Relaxed surfaces of SSe8 (P2/c)

Miller indices refer to the conventional cell with roughly a = 14.6 Å, b = 4.2 Å, c = 8.2 Å, beta = 79.8°. A slab's termination, or an adsorbate's site, needn't be the most stable one. Unless it was free, the lattice is the bulk crystal's, which may come from another functional.

A (001) slab (4 S and 32 Se atoms), relaxed in r2SCAN+rVV10:
36
Lattice="4.2175 0 0 0 14.618 0 0 0 27.8257" pbc="T T F"
Se 2.525 1.205 6.965
Se 2.477 6.165 6.961
Se 2.478 11.103 6.999
Se 3.927 4.493 7.781
Se 3.935 9.423 7.794
S 3.846 14.266 7.803
Se 2.496 2.821 8.677
Se 2.514 7.753 8.697
Se 2.573 12.698 8.73
Se 1.647 0.484 11
Se 1.712 5.433 11.018
Se 1.72 10.375 11.048
Se 0.271 3.769 11.888
Se 0.271 8.7 11.889
S 0.346 13.544 11.889
Se 1.721 2.095 12.729
Se 1.713 7.035 12.753
Se 1.647 11.985 12.778
Se 2.571 14.39 15.048
Se 2.505 4.723 15.072
Se 2.497 9.663 15.096
Se 3.947 3.057 15.937
Se 3.947 7.988 15.938
S 3.871 12.831 15.936
Se 2.498 1.382 16.777
Se 2.506 6.325 16.808
Se 2.571 11.273 16.826
Se 1.704 4.004 19.128
Se 1.722 8.936 19.149
Se 1.645 13.678 19.095
Se 0.283 2.334 20.032
Se 0.29 7.264 20.045
S 0.371 12.11 20.022
Se 1.739 0.654 20.827
Se 1.741 5.593 20.865
Se 1.692 10.553 20.861

A (010) slab (6 S and 48 Se atoms), relaxed in r2SCAN+rVV10:
54
Lattice="8.2198 0 0 2.5438 14.395 0 0 0 26.0064" pbc="T T F"
Se 6.996 4.767 6.879
Se 7.877 9.628 6.879
S 6.165 0 6.951
Se 7.304 1.375 8.25
Se 7.57 13.02 8.25
Se 5.884 3.279 8.313
Se 8.151 6.249 8.283
Se 6.722 8.146 8.283
Se 8.989 11.116 8.313
Se 1.812 3.292 9.096
Se 4.01 6.242 9.106
Se 2.643 8.153 9.106
Se 4.842 11.103 9.096
Se 3.171 1.371 9.164
Se 3.482 13.024 9.164
S 2.055 0 10.502
Se 2.903 4.77 10.583
Se 3.751 9.625 10.583
S 6.165 0 11.237
Se 7.012 4.769 11.165
Se 7.861 9.626 11.165
Se 7.31 1.379 12.536
Se 7.564 13.016 12.536
Se 5.889 3.27 12.603
Se 8.153 6.257 12.598
Se 6.72 8.138 12.598
Se 8.985 11.125 12.603
Se 1.779 3.27 13.403
Se 4.044 6.257 13.408
Se 2.61 8.138 13.408
Se 4.875 11.125 13.403
Se 3.2 1.379 13.47
Se 3.454 13.016 13.47
S 2.055 0 14.769
Se 2.903 4.769 14.841
Se 3.751 9.626 14.841
Se 7.013 4.77 15.424
Se 7.861 9.625 15.424
S 6.165 0 15.504
Se 7.281 1.371 16.842
Se 7.592 13.024 16.842
Se 5.922 3.292 16.91
Se 8.12 6.242 16.901
Se 6.753 8.153 16.901
Se 8.952 11.103 16.91
Se 1.774 3.279 17.693
Se 4.042 6.249 17.723
Se 2.612 8.146 17.723
Se 4.879 11.116 17.693
Se 3.194 1.375 17.757
Se 3.46 13.02 17.757
S 2.055 0 19.056
Se 2.886 4.767 19.127
Se 3.768 9.628 19.127

A (011) slab (6 S and 48 Se atoms), relaxed in r2SCAN+rVV10:
54
Lattice="9.2387 0 0 2.2632 14.4418 0 0 0 23.3549" pbc="T T F"
Se 1.366 8.366 6.826
Se 0.622 3.498 6.867
Se 2.106 13.274 6.868
Se 6.227 5.083 7.236
S 5.455 0.296 7.278
Se 7.007 9.944 7.255
Se 3.308 11.409 7.632
Se 2.559 6.534 7.67
Se 1.779 1.659 7.758
Se 6.059 13.428 7.928
Se 4.522 3.661 8.008
Se 5.264 8.548 7.991
S 0.141 0.327 8.46
Se 0.858 5.134 8.537
Se 1.608 10.001 8.495
Se 5.761 1.817 8.844
Se 6.465 6.712 8.901
Se 7.217 11.598 8.901
Se 7.765 3.819 10.691
Se 8.508 8.701 10.681
Se 9.214 13.607 10.736
Se 4.16 5.324 11.004
Se 4.922 10.2 10.99
S 3.385 0.543 11.052
Se 10.514 11.76 11.428
Se 8.994 1.983 11.53
Se 9.774 6.87 11.47
Se 4.046 13.665 11.825
Se 2.525 3.888 11.927
Se 3.265 8.779 11.885
S 7.391 0.664 12.303
Se 8.117 5.449 12.365
Se 8.88 10.324 12.351
Se 3.825 2.041 12.619
Se 4.531 6.948 12.674
Se 5.274 11.83 12.664
Se 5.823 4.051 14.454
Se 6.574 8.937 14.454
Se 7.278 13.832 14.51
Se 2.943 10.515 14.818
S 1.397 0.879 14.895
Se 2.193 5.647 14.86
Se 8.517 11.988 15.347
Se 6.98 2.22 15.426
Se 7.775 7.101 15.364
Se 11.261 13.99 15.596
Se 9.731 4.24 15.723
Se 10.48 9.115 15.685
S 5.321 0.911 16.077
Se 6.032 5.705 16.1
Se 6.812 10.565 16.119
Se 1.695 2.374 16.487
Se 2.435 7.282 16.529
Se 3.179 12.151 16.488

A (102) slab (12 S and 96 Se atoms), relaxed in r2SCAN+rVV10 with the first 48 atoms held:
108
Lattice="8.4349 0 0 0 28.9599 0 0 0 26.1574" pbc="T T F"
Se 0.273 6.205 11.036
Se 4.49 6.205 11.036
Se 1.715 9.586 10.957
Se 5.933 9.586 10.957
Se 3.944 20.685 11.036
Se 8.162 20.685 11.036
Se 2.502 24.066 10.957
Se 6.72 24.066 10.957
Se 1.646 2.801 11.099
Se 5.863 2.801 11.099
Se 2.572 17.281 11.099
Se 6.789 17.281 11.099
Se 1.725 4.832 12.309
Se 5.942 4.832 12.309
Se 2.493 19.312 12.309
Se 6.71 19.312 12.309
S 0.345 1.556 12.391
S 4.562 1.556 12.391
S 3.873 16.036 12.391
S 8.09 16.036 12.391
Se 2.493 12.76 12.472
Se 6.71 12.76 12.472
Se 1.725 27.24 12.472
Se 5.942 27.24 12.472
Se 1.646 0.311 13.682
Se 5.863 0.311 13.682
Se 3.944 11.387 13.746
Se 8.162 11.387 13.746
Se 2.572 14.79 13.682
Se 6.789 14.79 13.682
Se 0.273 25.867 13.746
Se 4.49 25.867 13.746
Se 2.502 8.006 13.824
Se 6.72 8.006 13.824
Se 1.715 22.486 13.824
Se 5.933 22.486 13.824
Se 2.502 10.03 15.043
Se 6.72 10.03 15.043
Se 1.715 24.51 15.043
Se 5.933 24.51 15.043
Se 3.944 6.65 15.122
Se 8.162 6.65 15.122
Se 0.273 21.129 15.122
Se 4.49 21.129 15.122
Se 2.572 3.246 15.185
Se 6.789 3.246 15.185
Se 1.646 17.726 15.185
Se 5.863 17.726 15.185
Se 7.154 2.324 6.947
Se 5.498 16.804 6.947
Se 2.666 2.389 7.117
Se 1.552 16.869 7.117
Se 4.943 5.221 7.18
Se 7.71 19.701 7.18
Se 6.889 4.397 8.131
Se 5.763 18.877 8.131
S 4.009 1.009 8.212
S 0.208 15.489 8.212
Se 3.055 4.367 8.299
Se 1.162 18.847 8.299
S 8.202 1.081 8.403
Se 1.734 12.323 8.412
Se 5.917 12.315 8.376
S 4.451 15.561 8.403
Se 2.484 26.803 8.412
Se 6.735 26.794 8.376
Se 0.282 10.894 9.605
Se 4.485 10.924 9.64
Se 1.434 14.318 9.63
Se 5.85 14.316 9.608
Se 3.936 25.374 9.605
Se 8.167 25.404 9.64
Se 2.784 28.798 9.63
Se 6.802 28.796 9.608
Se 1.729 7.557 9.749
Se 5.896 7.577 9.719
Se 2.488 22.037 9.749
Se 6.757 22.057 9.719
Se 2.527 5.264 16.41
Se 6.701 5.279 16.387
Se 1.69 19.744 16.41
Se 5.951 19.759 16.387
S 3.881 2.023 16.495
S 8.07 2.043 16.538
Se 5.709 13.196 16.517
S 0.337 16.503 16.495
S 4.582 16.523 16.538
Se 6.944 27.676 16.517
Se 1.69 13.224 16.569
Se 2.527 27.704 16.569
Se 6.752 0.728 17.724
Se 5.901 15.208 17.724
Se 2.592 0.763 17.77
Se 5.384 8.488 17.817
Se 0.167 11.852 17.783
Se 1.626 15.243 17.77
Se 7.268 22.968 17.817
Se 4.05 26.332 17.783
Se 4.335 11.915 17.945
Se 8.317 26.395 17.945
Se 1.571 8.467 18.125
Se 2.646 22.947 18.125
Se 3.542 7.617 18.995
Se 5.822 10.434 19.041
Se 0.675 22.097 18.995
Se 6.83 24.914 19.041
Se 1.361 10.547 19.297
Se 2.857 25.027 19.297
